Relaxed structures from a DFT study of an adlayer of C6H6 on Si-terminated tetragonal WSi2(112)

They can include metastable forms and reference structures, such as a clean host or a free molecule. Learned potentials proposed many of the starting structures, and made any amorphous part.

A slab (C60H60Si80W32), relaxed in rev-vdW-DF2 with the first 64 atoms held:
232
Lattice="12.8777 0 0 -0.055 12.8776 0 0 0 27.5" pbc="T T F"
Si 3.079 3.092 6
Si 9.518 3.092 6
Si 6.285 6.311 6
Si 12.723 6.311 6
Si 3.051 9.531 6
Si 9.49 9.531 6
Si 6.257 12.75 6
Si 12.696 12.75 6
Si 5.51 2.3 6.67
Si 11.949 2.3 6.67
Si 2.277 5.519 6.67
Si 8.715 5.519 6.67
Si 5.482 8.739 6.67
Si 11.921 8.739 6.67
Si 2.249 11.958 6.67
Si 8.688 11.958 6.67
W 1.479 1.485 7.322
W 7.918 1.485 7.322
W 4.685 4.705 7.322
W 11.123 4.705 7.322
W 1.451 7.924 7.322
W 7.89 7.924 7.322
W 4.657 11.144 7.322
W 11.096 11.144 7.322
Si 3.887 0.671 7.973
Si 10.326 0.671 7.973
Si 0.654 3.89 7.973
Si 7.093 3.89 7.973
Si 3.86 7.109 7.973
Si 10.299 7.109 7.973
Si 0.626 10.329 7.973
Si 7.065 10.329 7.973
Si 3.085 3.098 8.643
Si 9.524 3.098 8.643
Si 6.29 6.317 8.643
Si 12.729 6.317 8.643
Si 3.057 9.537 8.643
Si 9.496 9.537 8.643
Si 6.263 12.756 8.643
Si 12.702 12.756 8.643
W 5.493 2.283 9.294
W 11.932 2.283 9.294
W 2.26 5.503 9.294
W 8.699 5.503 9.294
W 5.465 8.722 9.294
W 11.904 8.722 9.294
W 2.232 11.941 9.294
W 8.671 11.941 9.294
Si 1.462 1.469 9.946
Si 7.901 1.469 9.946
Si 4.668 4.688 9.946
Si 11.107 4.688 9.946
Si 1.435 7.907 9.946
Si 7.874 7.907 9.946
Si 4.64 11.127 9.946
Si 11.079 11.127 9.946
Si 3.893 0.676 10.616
Si 10.332 0.676 10.616
Si 0.66 3.896 10.616
Si 7.099 3.896 10.616
Si 3.866 7.115 10.616
Si 10.304 7.115 10.616
Si 0.632 10.335 10.616
Si 7.071 10.335 10.616
W 3.069 3.096 11.265
W 9.526 3.093 11.281
W 6.289 6.303 11.278
W 12.719 6.304 11.281
W 3.049 9.542 11.345
W 9.505 9.535 11.332
W 6.251 12.763 11.277
W 12.702 12.757 11.277
Si 5.496 2.292 11.869
Si 11.944 2.291 11.872
Si 2.272 5.527 11.878
Si 8.7 5.521 11.887
Si 5.468 8.729 11.884
Si 2.256 11.944 11.917
Si 8.7 11.93 11.916
Si 11.883 8.709 12.071
Si 4.648 11.15 12.639
Si 11.128 11.17 12.587
Si 1.469 1.469 12.693
Si 7.891 1.475 12.692
Si 4.659 4.676 12.666
Si 11.105 4.674 12.749
Si 7.846 7.87 12.654
Si 1.431 7.907 12.762
W 7.113 3.888 13.142
W 7.067 10.352 13.108
W 3.906 0.72 13.168
W 10.347 0.711 13.187
W 0.702 3.878 13.169
W 10.23 7.097 13.201
W 3.935 7.172 13.218
W 0.652 10.376 13.19
Si -0.012 6.174 13.837
Si 3.071 3.076 13.886
Si 9.483 3.069 13.885
Si 6.134 12.68 13.905
Si 12.642 12.709 13.89
Si 6.147 6.075 13.992
Si 9.309 9.375 13.994
Si 2.912 9.443 14.062
Si 5.53 2.365 14.346
Si 11.986 2.309 14.351
Si 2.471 5.449 14.391
Si 8.431 12.286 14.436
Si 8.821 5.398 14.512
Si 5.793 8.691 14.495
Si 2.103 12.301 14.489
H 10.573 11.261 14.948
Si 12.624 9.402 15.205
H 11.001 7.246 15.303
C 12.026 6.732 15.483
H 7.768 8.127 15.458
C 10.021 10.447 15.468
H 4.417 10.819 15.512
C 3.446 10.324 15.748
C 6.646 6.398 15.847
H 1.193 7.484 15.784
H 11.352 4.642 15.893
C 6.797 7.909 15.974
H 7.971 2.115 16.107
C 0.157 7.752 16.096
C 8.891 11.197 16.184
C 2.491 11.457 16.171
H 1.175 2.863 16.34
C 7.889 5.679 16.349
H 7.897 10.726 16.266
C 11.764 5.545 16.356
H 5.733 6.03 16.367
C 11.099 9.882 16.368
H 7.732 4.598 16.525
H 1.507 11.007 16.468
H 3.787 8.328 16.768
H 10.854 8.909 16.849
C 3.674 9.408 16.918
H 10.241 2.392 17.087
C 8.094 2.174 17.193
C 9.305 11.924 17.326
H 12.552 1.208 17.421
C 1.345 2.574 17.38
C 7.062 8.296 17.378
C 11.486 10.868 17.393
C 3.081 12.161 17.355
H 2.968 0.352 17.505
C 8.504 6.321 17.49
H 5.978 1.956 17.585
H 3.071 3.85 17.605
C 0.14 7.797 17.591
C 9.368 2.33 17.744
C 12.014 5.582 17.682
H 6.615 9.177 17.846
C 10.641 11.897 17.77
H 3.94 6.186 17.863
H 8.56 12.469 17.912
C 0.494 1.653 17.993
C 6.974 2.081 18.022
H 9.314 5.801 18.005
C 8.012 7.523 18.033
H 12.414 10.732 17.957
C 2.408 3.131 18.092
H 0.614 8.656 18.078
C 3.825 9.975 18.14
H 11.813 4.698 18.294
C 12.538 6.773 18.327
C 3.717 11.417 18.295
H 10.945 12.562 18.582
H 6.052 5.133 18.685
C 4.15 6.134 18.936
H 8.395 7.83 19.011
H 4.062 9.358 19.011
C 9.524 2.379 19.13
H 4.097 11.884 19.208
C 0.707 1.286 19.324
C 7.129 2.141 19.409
C 2.617 2.776 19.427
C 5.329 5.543 19.393
H 12.578 6.802 19.419
H 2.296 7.092 19.478
H 10.523 2.48 19.561
H 8.271 9.992 19.668
H 0.063 0.547 19.808
C 3.226 6.652 19.845
C 1.766 1.853 20.04
C 8.404 2.285 19.962
H 3.439 3.227 19.988
H 11.871 9.402 20.044
H 1.49 9.5 20.036
H 6.253 2.066 20.057
H 6.463 8.439 20.444
C 7.516 10.332 20.382
H 9.341 4.863 20.491
H 8.335 12.329 20.497
C 12.395 10.121 20.678
C 0.913 10.167 20.681
C 5.588 5.48 20.765
C 6.51 9.466 20.816
C 7.556 11.648 20.848
H 11.662 4.044 20.906
H 8.529 2.325 21.047
H 1.931 1.564 21.08
H 6.512 5.018 21.123
C 10.045 5.475 21.058
C 3.486 6.591 21.215
C 11.343 5.017 21.288
H 8.629 7.077 21.379
C 9.648 6.722 21.548
H 10.574 10.961 21.483
C 11.666 10.992 21.492
C 1.581 11.073 21.508
H 2.672 11.114 21.497
C 4.669 6.007 21.676
C 5.547 9.917 21.721
C 6.593 12.098 21.752
H 2.763 7 21.925
C 12.249 5.809 21.997
H 6.679 0.249 22.116
H 4.761 9.237 22.057
H 0.39 5.452 22.164
C 5.589 11.232 22.19
C 10.553 7.513 22.258
C 0.853 11.93 22.335
C 12.334 11.895 22.322
C 11.855 7.059 22.478
H 10.245 8.49 22.635
H 4.876 5.962 22.747
H 4.839 11.582 22.903
H 12.565 7.687 23.02
H 1.374 12.633 22.988
H 11.765 12.571 22.963

A slab (C60H60Si80W32), relaxed in rev-vdW-DF2 with the first 64 atoms held:
232
Lattice="12.8777 0 0 -0.055 12.8776 0 0 0 27.5" pbc="T T F"
Si 3.079 3.092 6
Si 9.518 3.092 6
Si 6.285 6.311 6
Si 12.723 6.311 6
Si 3.051 9.531 6
Si 9.49 9.531 6
Si 6.257 12.75 6
Si 12.696 12.75 6
Si 5.51 2.3 6.67
Si 11.949 2.3 6.67
Si 2.277 5.519 6.67
Si 8.715 5.519 6.67
Si 5.482 8.739 6.67
Si 11.921 8.739 6.67
Si 2.249 11.958 6.67
Si 8.688 11.958 6.67
W 1.479 1.485 7.322
W 7.918 1.485 7.322
W 4.685 4.705 7.322
W 11.123 4.705 7.322
W 1.451 7.924 7.322
W 7.89 7.924 7.322
W 4.657 11.144 7.322
W 11.096 11.144 7.322
Si 3.887 0.671 7.973
Si 10.326 0.671 7.973
Si 0.654 3.89 7.973
Si 7.093 3.89 7.973
Si 3.86 7.109 7.973
Si 10.299 7.109 7.973
Si 0.626 10.329 7.973
Si 7.065 10.329 7.973
Si 3.085 3.098 8.643
Si 9.524 3.098 8.643
Si 6.29 6.317 8.643
Si 12.729 6.317 8.643
Si 3.057 9.537 8.643
Si 9.496 9.537 8.643
Si 6.263 12.756 8.643
Si 12.702 12.756 8.643
W 5.493 2.283 9.294
W 11.932 2.283 9.294
W 2.26 5.503 9.294
W 8.699 5.503 9.294
W 5.465 8.722 9.294
W 11.904 8.722 9.294
W 2.232 11.941 9.294
W 8.671 11.941 9.294
Si 1.462 1.469 9.946
Si 7.901 1.469 9.946
Si 4.668 4.688 9.946
Si 11.107 4.688 9.946
Si 1.435 7.907 9.946
Si 7.874 7.907 9.946
Si 4.64 11.127 9.946
Si 11.079 11.127 9.946
Si 3.893 0.676 10.616
Si 10.332 0.676 10.616
Si 0.66 3.896 10.616
Si 7.099 3.896 10.616
Si 3.866 7.115 10.616
Si 10.304 7.115 10.616
Si 0.632 10.335 10.616
Si 7.071 10.335 10.616
W 3.087 3.094 11.282
W 9.508 3.096 11.265
W 6.28 6.303 11.278
W 12.727 6.303 11.277
W 3.066 9.535 11.331
W 9.487 9.543 11.346
W 6.263 12.755 11.278
W 12.69 12.763 11.279
Si 5.505 2.291 11.869
Si 11.935 2.292 11.866
Si 2.261 5.521 11.886
Si 8.711 5.527 11.877
Si 11.906 8.728 11.883
Si 2.26 11.932 11.913
Si 8.693 11.942 11.92
Si 5.444 8.708 12.068
Si 4.687 11.168 12.589
Si 11.087 11.152 12.639
Si 1.454 1.474 12.695
Si 7.909 1.469 12.69
Si 4.664 4.673 12.748
Si 11.099 4.678 12.666
Si 1.406 7.869 12.658
Si 7.868 7.905 12.767
W 0.675 3.89 13.143
W 0.628 10.351 13.105
W 3.907 0.71 13.185
W 10.345 0.719 13.17
W 7.141 3.877 13.168
W 3.791 7.097 13.199
W 10.373 7.172 13.218
W 7.086 10.371 13.198
Si 6.428 6.174 13.832
Si 3.042 3.069 13.891
Si 9.511 3.079 13.883
Si 6.198 12.708 13.892
Si 12.581 12.68 13.906
Si 12.587 6.077 13.996
Si 2.873 9.385 13.992
Si 9.353 9.444 14.061
Si 5.542 2.316 14.343
Si 11.976 2.362 14.336
Si 8.908 5.45 14.39
Si 2.005 12.263 14.438
Si 2.374 5.407 14.511
Si 12.228 8.696 14.491
Si 8.535 12.302 14.488
H 4.186 11.248 14.975
Si 6.191 9.38 15.22
H 4.555 7.226 15.307
C 5.581 6.712 15.478
H 1.32 8.135 15.453
C 3.598 10.446 15.47
H 10.848 10.842 15.502
C 9.884 10.336 15.742
H 4.911 4.615 15.848
H 7.626 7.454 15.791
C 0.208 6.407 15.853
C 0.35 7.919 15.971
H 1.554 1.851 16.118
C 6.591 7.723 16.106
C 2.478 11.229 16.168
C 8.918 11.457 16.171
H 7.989 2.277 16.298
C 5.326 5.507 16.327
H 1.49 10.746 16.293
C 1.461 5.703 16.351
H 12.178 6.031 16.375
C 4.631 9.825 16.385
H 1.313 4.624 16.549
H 7.936 11 16.464
H 10.245 8.342 16.756
H 4.383 8.824 16.8
C 10.128 9.42 16.907
C 1.502 2.08 17.187
H 5.963 1.233 17.286
H 12.282 1.577 17.342
H 3.59 2.621 17.321
C 2.922 11.956 17.309
C 7.764 2.424 17.359
C 0.616 8.32 17.371
C 9.499 12.161 17.358
H 9.36 0.346 17.521
C 2.089 6.371 17.473
C 5.012 10.739 17.462
C 5.596 5.509 17.649
C 6.576 7.739 17.602
H 9.506 3.651 17.716
H 10.36 6.198 17.761
H 0.154 9.193 17.838
C 4.231 11.839 17.798
C 6.62 1.846 17.911
C 0.294 1.929 17.873
C 2.646 2.513 17.863
H 2.202 12.559 17.868
H 2.926 5.871 17.966
C 1.586 7.566 18.019
H 7.033 8.592 18.113
C 10.284 9.987 18.129
H 5.858 10.495 18.113
C 8.612 3.196 18.153
H 5.419 4.604 18.236
C 6.117 6.689 18.313
C 10.158 11.425 18.289
H 12.406 5.062 18.64
H 4.544 12.463 18.637
C 10.565 6.183 18.836
H 1.977 7.891 18.989
H 10.531 9.371 18.997
C 0.226 2.221 19.237
C 2.577 2.799 19.228
H 10.539 11.893 19.202
C 6.321 2.048 19.26
C 11.705 5.543 19.325
H 8.779 7.281 19.32
H 6.165 6.695 19.405
C 8.318 3.394 19.505
H 5.425 1.597 19.693
C 9.671 6.794 19.717
H 1.704 10.128 19.679
H 12.157 2.109 19.77
H 3.467 3.138 19.761
C 1.368 2.655 19.914
C 7.17 2.82 20.057
H 8.98 4.004 20.122
H 2.585 5.677 20.267
C 0.9 10.47 20.336
H 1.608 12.512 20.373
H 12.821 8.53 20.461
H 8.516 10.363 20.451
H 4.886 4.805 20.678
C 11.95 5.518 20.7
C 7.457 10.421 20.714
C 0.85 11.809 20.726
H 7.429 12.582 20.741
H 7.182 8.279 20.75
C 12.799 9.576 20.779
C 6.707 9.255 20.873
C 6.848 11.668 20.881
H 1.322 2.882 20.982
H 6.939 2.971 21.115
H 12.843 5.019 21.084
C 9.916 6.768 21.091
C 3.113 5.935 21.188
C 5.347 9.327 21.184
C 5.495 11.74 21.218
H 4.761 8.413 21.291
C 4.4 5.442 21.42
C 4.742 10.572 21.364
H 5.02 12.713 21.366
C 11.058 6.13 21.584
C 11.774 10.024 21.615
H 3.681 10.631 21.615
C 12.701 12.256 21.561
H 9.215 7.244 21.782
H 12.717 0.427 21.862
H 1.5 7.155 21.95
H 11.008 9.324 21.954
C 11.724 11.364 22.005
C 2.502 6.761 22.134
C 5.072 5.77 22.599
H 11.254 6.111 22.658
H 10.919 11.713 22.655
H 6.08 5.388 22.777
C 3.174 7.087 23.314
C 4.458 6.591 23.547
H 2.697 7.737 24.05
H 4.985 6.852 24.467
